Relaxed structures from a DFT study of interstitial Mg at the Frank partial of interstitial type in Si (Fd-3m)

They can include metastable forms and reference structures, such as a clean host or a free molecule. Learned potentials proposed many of the starting structures, and made any amorphous part.

The host after the guest has left (Si624), relaxed in r2SCAN:
624
Lattice="20.0514 -20.3168 -0.0005 20.2121 20.3168 -0.0013 0 0 15.3992" pbc="T T T"
Si 25.367 -12.402 0.015
Si 25.384 -10.059 0.046
Si 18.666 -9.751 0.023
Si 14.134 -9.139 0.02
Si 20.915 -9.008 0.034
Si 14.149 -6.751 0.05
Si 23.369 5.894 0.041
Si 29.984 6.662 0.029
Si 18.81 9.018 0.03
Si 25.592 9.202 0.015
Si 21.058 9.769 0.012
Si 14.328 10.052 0.048
Si 14.332 12.398 0.012
Si 27.669 -9.532 0.084
Si 27.666 -7.15 0.091
Si 20.942 -6.656 0.064
Si 29.924 -6.551 0.106
Si 23.223 -5.972 0.074
Si 16.388 -5.886 0.063
Si 29.935 -4.145 0.144
Si 23.281 -3.594 0.099
Si 16.407 -3.507 0.105
Si 25.571 -2.888 0.112
Si 11.809 -2.804 0.12
Si 18.692 -2.734 0.099
Si 18.797 -0.364 0.133
Si 21.112 0.367 0.088
Si 21.1 2.741 0.086
Si 27.943 2.878 0.149
Si 23.389 3.5 0.06
Si 16.478 3.6 0.118
Si 29.961 4.302 0.06
Si 16.515 5.976 0.084
Si 9.789 6.548 0.121
Si 18.795 6.665 0.062
Si 25.585 6.812 0.053
Si 12.053 7.134 0.106
Si 12.045 9.517 0.086
Si 25.621 -0.461 0.178
Si 14.188 2.892 0.152
Si 9.769 4.154 0.171
Si 14.193 0.473 0.262
Si 11.928 -0.293 0.422
Si 27.862 0.342 0.442
Si 8.287 -1.332 1.478
Si 5.997 -1.133 1.607
Si 33.788 -1.093 1.746
Si 5.938 1.127 1.663
Si 33.711 1.169 1.665
Si 31.43 1.392 1.684
Si 22.055 18.351 1.737
Si 19.725 -19.149 1.766
Si 8.504 -3.624 1.848
Si 35.876 -1.947 1.784
Si 3.823 1.95 1.754
Si 37.791 1.981 1.758
Si 22.119 16.01 1.842
Si 19.901 19.156 1.756
Si 24.121 -16.069 1.877
Si 17.579 -15.993 1.871
Si 19.771 -15.205 1.876
Si 26.451 -13.262 1.938
Si 13.102 -13.181 1.9
Si 19.767 -12.872 1.91
Si 15.284 -12.215 1.911
Si 22.001 -12.148 1.922
Si 15.289 -9.859 1.939
Si 10.818 -9.541 1.917
Si 10.863 -7.168 1.902
Si 6.381 -4.752 1.852
Si 33.329 -4.736 1.901
Si 35.622 -4.245 1.878
Si 31.211 3.701 1.914
Si 6.368 4.731 1.899
Si 33.334 4.811 1.886
Si 28.834 7.285 1.949
Si 22.21 9.024 1.938
Si 28.887 9.65 1.929
Si 24.43 9.902 1.934
Si 17.703 12.156 1.915
Si 24.432 12.258 1.896
Si 19.938 12.883 1.898
Si 26.613 13.241 1.881
Si 13.256 13.255 1.942
Si 19.924 15.216 1.858
Si 28.75 -10.454 2.012
Si 22.023 -9.813 1.955
Si 24.298 -9.189 1.971
Si 17.517 -9.01 1.95
Si 31.005 -7.496 2.017
Si 24.322 -6.825 1.997
Si 17.535 -6.649 1.983
Si 26.601 -6.21 2.015
Si 12.989 -6.015 1.977
Si 19.798 -5.879 1.991
Si 26.641 -3.8 2.038
Si 12.98 -3.582 2.034
Si 19.836 -3.516 2.021
Si 22.127 -2.789 2.022
Si 15.245 -2.73 2.035
Si 24.506 2.75 2.022
Si 17.631 2.795 2.039
Si 19.925 3.52 2.01
Si 19.942 5.886 1.986
Si 26.735 6.076 1.988
Si 13.124 6.2 2.033
Si 22.206 6.656 1.965
Si 15.406 6.821 2.008
Si 8.705 7.484 2.029
Si 15.42 9.186 1.975
Si 17.694 9.817 1.953
Si 10.963 10.438 2.013
Si 28.912 -3.142 2.112
Si 22.174 -0.412 2.061
Si 15.34 -0.337 2.147
Si 17.619 0.42 2.069
Si 24.442 0.351 2.07
Si 10.808 3.148 2.128
Si 26.755 3.636 2.053
Si 13.09 3.793 2.069
Si 28.839 -0.698 2.442
Si 10.884 0.714 2.424
Si 8.825 -0.064 3.337
Si 30.853 0.071 3.461
Si 5.008 -1.918 3.554
Si 32.538 -1.583 3.631
Si 7.146 1.594 3.58
Si 34.672 1.958 3.61
Si 20.726 -18.349 3.707
Si 2.845 -1.16 3.661
Si 36.852 -1.139 3.711
Si 2.816 1.153 3.68
Si 36.815 1.174 3.692
Si 18.931 18.353 3.711
Si 20.837 -16.008 3.795
Si 23.055 -15.272 3.807
Si 16.482 -15.219 3.798
Si 23.086 -12.959 3.843
Si 16.445 -12.898 3.83
Si 18.657 -12.097 3.837
Si 11.966 -10.213 3.837
Si 7.571 -7.671 3.817
Si 9.712 -6.519 3.816
Si 5.173 -4.205 3.767
Si 9.73 -4.132 3.796
Si 32.25 -3.874 3.823
Si 7.453 3.875 3.819
Si 29.976 4.201 3.847
Si 34.527 4.247 3.801
Si 29.997 6.591 3.84
Si 32.136 7.741 3.824
Si 27.738 10.287 3.849
Si 21.052 12.108 3.827
Si 23.262 12.927 3.818
Si 16.617 12.955 3.843
Si 23.218 15.248 3.776
Si 16.636 15.27 3.807
Si 18.852 16.01 3.785
Si 25.366 -12.405 3.864
Si 25.381 -10.063 3.893
Si 18.66 -9.757 3.871
Si 27.666 -9.538 3.93
Si 14.128 -9.152 3.865
Si 20.908 -9.014 3.882
Si 27.661 -7.156 3.935
Si 14.144 -6.762 3.897
Si 20.931 -6.664 3.912
Si 23.21 -5.981 3.922
Si 16.379 -5.894 3.911
Si 23.252 -3.605 3.948
Si 18.674 -2.74 3.948
Si 21.061 2.747 3.949
Si 23.337 3.531 3.938
Si 23.346 5.913 3.905
Si 16.518 5.974 3.934
Si 18.799 6.662 3.913
Si 25.574 6.803 3.906
Si 18.811 9.016 3.881
Si 25.587 9.197 3.865
Si 12.048 9.514 3.933
Si 21.06 9.763 3.864
Si 14.331 10.049 3.9
Si 14.339 12.393 3.868
Si 29.922 -6.568 3.956
Si 29.938 -4.17 3.995
Si 16.395 -3.515 3.953
Si 25.535 -2.898 3.962
Si 11.81 -2.804 3.969
Si 25.531 -0.472 4.038
Si 18.726 -0.367 3.998
Si 20.995 0.374 3.971
Si 27.914 2.838 3.986
Si 14.192 2.891 4.002
Si 16.484 3.597 3.968
Si 9.77 4.152 4.018
Si 9.79 6.545 3.967
Si 12.054 7.132 3.954
Si 14.204 0.472 4.108
Si 11.934 -0.293 4.269
Si 27.778 0.308 4.271
Si 8.287 -1.331 5.324
Si 31.37 1.366 5.392
Si 5.997 -1.132 5.453
Si 5.944 1.127 5.512
Si 33.657 1.156 5.494
Si 19.716 -19.149 5.64
Si 35.824 -1.944 5.624
Si 33.717 -1.107 5.567
Si 3.829 1.949 5.601
Si 37.778 1.977 5.645
Si 22.065 18.352 5.61
Si 19.915 19.157 5.643
Si 24.123 -16.071 5.728
Si 17.565 -15.996 5.717
Si 19.76 -15.209 5.722
Si 13.092 -13.194 5.744
Si 10.862 -7.178 5.748
Si 6.38 -4.748 5.704
Si 35.612 -4.247 5.729
Si 8.503 -3.622 5.698
Si 31.2 3.668 5.74
Si 6.369 4.728 5.748
Si 33.318 4.797 5.73
Si 24.432 12.255 5.748
Si 26.61 13.246 5.733
Si 19.929 15.213 5.714
Si 22.121 16.011 5.697
Si 26.45 -13.267 5.786
Si 19.759 -12.878 5.758
Si 15.274 -12.224 5.756
Si 21.994 -12.156 5.77
Si 15.281 -9.867 5.786
Si 22.014 -9.822 5.803
Si 10.817 -9.556 5.759
Si 24.29 -9.203 5.818
Si 17.509 -9.019 5.798
Si 24.307 -6.842 5.842
Si 17.524 -6.658 5.831
Si 12.987 -6.022 5.825
Si 19.784 -5.891 5.838
Si 33.316 -4.737 5.754
Si 19.939 5.889 5.847
Si 26.734 6.055 5.832
Si 22.203 6.662 5.835
Si 28.85 7.232 5.772
Si 22.208 9.027 5.798
Si 15.421 9.182 5.826
Si 28.894 9.612 5.763
Si 17.695 9.814 5.806
Si 24.431 9.895 5.788
Si 17.706 12.151 5.772
Si 19.94 12.88 5.752
Si 13.25 13.251 5.791
Si 28.75 -10.469 5.854
Si 31.001 -7.514 5.865
Si 26.587 -6.232 5.858
Si 26.615 -3.826 5.875
Si 12.979 -3.587 5.884
Si 19.814 -3.528 5.87
Si 28.886 -3.172 5.942
Si 22.096 -2.804 5.87
Si 15.242 -2.733 5.888
Si 22.102 -0.425 5.902
Si 24.344 0.34 5.895
Si 17.597 0.42 5.945
Si 24.483 2.74 5.869
Si 17.626 2.796 5.901
Si 19.919 3.524 5.882
Si 26.738 3.613 5.893
Si 13.09 3.792 5.919
Si 13.124 6.199 5.883
Si 15.406 6.818 5.858
Si 8.705 7.473 5.875
Si 10.962 10.425 5.861
Si 15.327 -0.339 6.011
Si 10.808 3.149 5.978
Si 28.796 -0.736 6.256
Si 10.888 0.714 6.273
Si 8.828 -0.065 7.184
Si 30.807 0.083 7.211
Si 5.025 -1.918 7.407
Si 7.149 1.595 7.429
Si 32.485 -1.581 7.468
Si 2.868 -1.157 7.518
Si 2.832 1.154 7.531
Si 34.56 1.928 7.482
Si 20.744 -18.348 7.559
Si 20.831 -16.007 7.643
Si 16.468 -15.231 7.644
Si 5.175 -4.205 7.62
Si 9.732 -4.135 7.644
Si 36.778 -1.144 7.57
Si 36.732 1.17 7.554
Si 34.511 4.229 7.646
Si 23.22 15.248 7.627
Si 18.846 16.011 7.635
Si 18.877 18.357 7.568
Si 23.05 -15.276 7.655
Si 23.08 -12.965 7.692
Si 16.433 -12.908 7.677
Si 25.361 -12.416 7.711
Si 18.646 -12.107 7.685
Si 11.965 -10.214 7.684
Si 25.372 -10.078 7.74
Si 18.649 -9.768 7.719
Si 14.127 -9.154 7.714
Si 20.896 -9.029 7.73
Si 14.144 -6.763 7.746
Si 9.713 -6.522 7.662
Si 32.214 -3.877 7.669
Si 7.454 3.876 7.67
Si 29.979 4.171 7.688
Si 30.006 6.57 7.682
Si 32.134 7.739 7.668
Si 18.809 9.017 7.735
Si 25.596 9.185 7.716
Si 21.057 9.768 7.718
Si 14.329 10.047 7.749
Si 27.749 10.27 7.685
Si 21.053 12.111 7.681
Si 14.334 12.391 7.716
Si 27.789 12.634 7.657
Si 23.263 12.926 7.668
Si 16.61 12.958 7.694
Si 16.631 15.274 7.657
Si 27.661 -9.567 7.771
Si 27.65 -7.199 7.769
Si 20.915 -6.68 7.759
Si 29.908 -6.595 7.799
Si 23.191 -6.008 7.767
Si 16.379 -5.896 7.762
Si 29.899 -4.204 7.826
Si 23.224 -3.634 7.788
Si 16.394 -3.516 7.806
Si 25.501 -2.949 7.8
Si 11.81 -2.805 7.82
Si 18.673 -2.742 7.804
Si 25.422 -0.515 7.81
Si 21.015 0.368 7.85
Si 21.08 2.742 7.813
Si 27.905 2.802 7.817
Si 23.371 3.513 7.815
Si 16.477 3.599 7.824
Si 23.362 5.9 7.765
Si 16.514 5.975 7.788
Si 9.789 6.547 7.819
Si 18.794 6.664 7.769
Si 25.593 6.787 7.762
Si 12.054 7.131 7.805
Si 12.046 9.512 7.786
Si 18.736 -0.369 7.865
Si 14.187 2.892 7.855
Si 9.77 4.153 7.869
Si 27.627 0.256 8.02
Si 14.196 0.473 7.967
Si 11.93 -0.293 8.123
Si 8.298 -1.332 9.175
Si 31.19 1.306 9.235
Si 6.009 -1.132 9.307
Si 5.95 1.128 9.363
Si 33.51 1.144 9.375
Si 22.064 18.351 9.449
Si 19.715 -19.149 9.474
Si 8.507 -3.624 9.547
Si 35.737 -1.929 9.493
Si 33.598 -1.115 9.45
Si 3.837 1.951 9.453
Si 37.775 1.976 9.469
Si 22.119 16.01 9.546
Si 19.912 19.157 9.475
Si 24.122 -16.068 9.577
Si 17.556 -15.999 9.564
Si 19.751 -15.215 9.571
Si 26.448 -13.264 9.638
Si 13.088 -13.195 9.589
Si 19.749 -12.887 9.607
Si 15.272 -12.226 9.604
Si 21.982 -12.173 9.62
Si 15.281 -9.867 9.635
Si 10.821 -9.549 9.606
Si 17.51 -9.019 9.648
Si 10.863 -7.174 9.596
Si 6.385 -4.755 9.55
Si 33.31 -4.742 9.588
Si 35.6 -4.241 9.574
Si 31.186 3.643 9.604
Si 6.368 4.729 9.599
Si 33.306 4.789 9.568
Si 28.871 7.237 9.617
Si 22.21 9.028 9.645
Si 28.899 9.616 9.608
Si 24.434 9.896 9.632
Si 17.703 12.155 9.622
Si 24.435 12.254 9.595
Si 19.937 12.884 9.602
Si 13.241 13.249 9.636
Si 26.616 13.238 9.577
Si 19.925 15.216 9.564
Si 28.746 -10.463 9.711
Si 21.995 -9.844 9.653
Si 24.266 -9.24 9.667
Si 30.992 -7.51 9.719
Si 24.269 -6.893 9.688
Si 17.527 -6.657 9.683
Si 26.546 -6.34 9.692
Si 12.989 -6.018 9.675
Si 19.789 -5.892 9.691
Si 26.542 -3.983 9.697
Si 12.98 -3.584 9.734
Si 19.823 -3.528 9.722
Si 28.762 -3.278 9.749
Si 22.112 -2.813 9.726
Si 15.245 -2.731 9.74
Si 24.554 2.707 9.743
Si 19.921 3.522 9.731
Si 19.942 5.888 9.696
Si 26.764 6.041 9.691
Si 13.122 6.201 9.735
Si 22.205 6.663 9.681
Si 15.403 6.822 9.71
Si 8.703 7.478 9.729
Si 15.418 9.186 9.678
Si 17.692 9.817 9.657
Si 10.958 10.428 9.713
Si 22.164 -0.435 9.775
Si 24.445 0.29 9.775
Si 17.605 0.42 9.804
Si 17.627 2.796 9.751
Si 10.807 3.15 9.83
Si 26.83 3.588 9.77
Si 13.088 3.794 9.771
Si 15.331 -0.338 9.865
Si 28.224 -0.914 10.036
Si 10.887 0.716 10.126
Si 30.339 -0.201 10.788
Si 8.83 -0.065 11.038
Si 5.023 -1.92 11.252
Si 32.275 -1.587 11.308
Si 7.153 1.595 11.282
Si 34.58 1.959 11.267
Si 20.739 -18.347 11.398
Si 2.865 -1.158 11.36
Si 36.792 -1.137 11.39
Si 25.875 -0.682 11.442
Si 2.828 1.153 11.376
Si 36.743 1.177 11.375
Si 18.886 18.358 11.4
Si 20.831 -16.007 11.49
Si 23.049 -15.274 11.505
Si 16.464 -15.223 11.493
Si 23.08 -12.963 11.543
Si 16.435 -12.9 11.528
Si 18.648 -12.103 11.536
Si 11.981 -10.178 11.534
Si 9.715 -6.524 11.512
Si 5.177 -4.208 11.465
Si 9.732 -4.136 11.495
Si 32.209 -3.898 11.501
Si 7.454 3.877 11.521
Si 34.502 4.252 11.493
Si 30.058 6.673 11.544
Si 32.179 7.791 11.525
Si 27.752 10.271 11.533
Si 21.053 12.111 11.528
Si 27.791 12.633 11.506
Si 23.264 12.926 11.514
Si 16.607 12.964 11.542
Si 23.221 15.247 11.474
Si 16.622 15.28 11.503
Si 18.84 16.014 11.482
Si 25.36 -12.413 11.565
Si 25.372 -10.073 11.595
Si 18.652 -9.764 11.571
Si 27.659 -9.556 11.635
Si 14.142 -9.134 11.565
Si 20.899 -9.029 11.583
Si 27.643 -7.182 11.638
Si 14.152 -6.749 11.597
Si 20.923 -6.681 11.613
Si 23.199 -6.017 11.62
Si 16.388 -5.887 11.613
Si 23.237 -3.65 11.643
Si 25.526 -3.028 11.619
Si 23.379 3.515 11.638
Si 30.12 4.326 11.594
Si 23.366 5.902 11.604
Si 16.515 5.976 11.637
Si 18.795 6.665 11.616
Si 25.594 6.796 11.598
Si 18.81 9.018 11.583
Si 25.597 9.191 11.558
Si 12.044 9.516 11.637
Si 21.058 9.769 11.565
Si 14.326 10.054 11.6
Si 14.33 12.399 11.566
Si 29.897 -6.578 11.653
Si 29.892 -4.181 11.666
Si 16.404 -3.509 11.657
Si 11.81 -2.805 11.67
Si 18.687 -2.737 11.656
Si 18.762 -0.367 11.717
Si 21.055 0.367 11.699
Si 21.091 2.741 11.652
Si 14.188 2.892 11.705
Si 28.127 3.019 11.744
Si 16.478 3.6 11.673
Si 9.769 4.155 11.72
Si 9.788 6.549 11.671
Si 12.052 7.135 11.656
Si 14.196 0.473 11.818
Si 11.93 -0.293 11.975
Si 29.386 1.044 12.451
Si 8.293 -1.333 13.025
Si 6.004 -1.133 13.154
Si 33.577 -1.089 13.197
Si 5.947 1.127 13.21
Si 33.581 1.174 13.155
Si 19.716 -19.147 13.315
Si 35.719 -1.916 13.281
Si 3.833 1.951 13.299
Si 37.777 1.98 13.304
Si 22.065 18.351 13.292
Si 19.914 19.159 13.313
Si 24.122 -16.068 13.427
Si 17.561 -15.993 13.41
Si 19.758 -15.206 13.419
Si 10.865 -7.17 13.45
Si 6.384 -4.755 13.399
Si 33.3 -4.728 13.446
Si 35.592 -4.228 13.417
Si 8.505 -3.625 13.397
Si 6.368 4.73 13.45
Si 24.435 12.254 13.443
Si 19.938 12.885 13.448
Si 26.616 13.238 13.426
Si 19.925 15.217 13.408
Si 22.12 16.01 13.392
Si 26.449 -13.264 13.49
Si 13.134 -13.105 13.46
Si 19.761 -12.874 13.457
Si 15.31 -12.176 13.465
Si 21.997 -12.15 13.471
Si 15.302 -9.83 13.491
Si 22.021 -9.815 13.505
Si 10.825 -9.544 13.461
Si 24.299 -9.192 13.522
Si 17.528 -8.995 13.502
Si 24.325 -6.827 13.547
Si 17.543 -6.636 13.534
Si 12.991 -6.016 13.526
Si 19.807 -5.873 13.542
Si 24.718 0.297 13.482
Si 31.375 1.662 13.512
Si 24.588 2.718 13.531
Si 33.411 4.912 13.463
Si 19.944 5.888 13.54
Si 26.753 6.091 13.538
Si 22.208 6.662 13.522
Si 28.867 7.264 13.476
Si 22.211 9.027 13.491
Si 15.418 9.187 13.525
Si 28.899 9.634 13.465
Si 17.692 9.818 13.503
Si 24.435 9.896 13.479
Si 17.703 12.155 13.466
Si 13.24 13.26 13.488
Si 28.747 -10.461 13.565
Si 30.992 -7.501 13.567
Si 26.61 -6.211 13.566
Si 26.657 -3.799 13.576
Si 12.981 -3.583 13.584
Si 19.851 -3.507 13.573
Si 28.935 -3.113 13.638
Si 22.149 -2.792 13.569
Si 15.247 -2.73 13.589
Si 22.33 -0.418 13.551
Si 17.611 0.42 13.644
Si 17.632 2.796 13.596
Si 19.927 3.522 13.57
Si 26.808 3.667 13.601
Si 13.087 3.795 13.62
Si 31.287 3.933 13.588
Si 13.122 6.201 13.584
Si 15.403 6.822 13.558
Si 8.704 7.479 13.581
Si 10.958 10.435 13.564
Si 15.335 -0.337 13.712
Si 10.806 3.15 13.679
Si 10.881 0.716 13.975
Si 29.037 -0.655 14.082
Si 8.823 -0.065 14.888
Si 5.021 -1.92 15.101
Si 7.144 1.594 15.132
Si 34.612 1.946 15.107
Si 20.739 -18.346 15.243
Si 32.601 -1.576 15.232
Si 2.862 -1.159 15.207
Si 36.776 -1.139 15.208
Si 30.979 0.101 15.186
Si 2.827 1.153 15.223
Si 36.769 1.177 15.221
Si 18.875 18.359 15.228
Si 20.833 -16.004 15.339
Si 5.176 -4.208 15.314
Si 9.73 -4.134 15.345
Si 23.22 15.247 15.322
Si 16.625 15.281 15.343
Si 18.843 16.014 15.327
Si 23.052 -15.27 15.354
Si 16.498 -15.219 15.355
Si 23.086 -12.956 15.392
Si 16.451 -12.894 15.384
Si 18.662 -12.093 15.39
Si 11.969 -10.191 15.394
Si 7.575 -7.676 15.361
Si 9.714 -6.52 15.364
Si 32.248 -3.861 15.383
Si 7.453 3.875 15.371
Si 34.55 4.241 15.364
Si 32.143 7.77 15.386
Si 27.748 10.281 15.389
Si 21.053 12.111 15.376
Si 23.264 12.926 15.363
Si 16.609 12.964 15.385
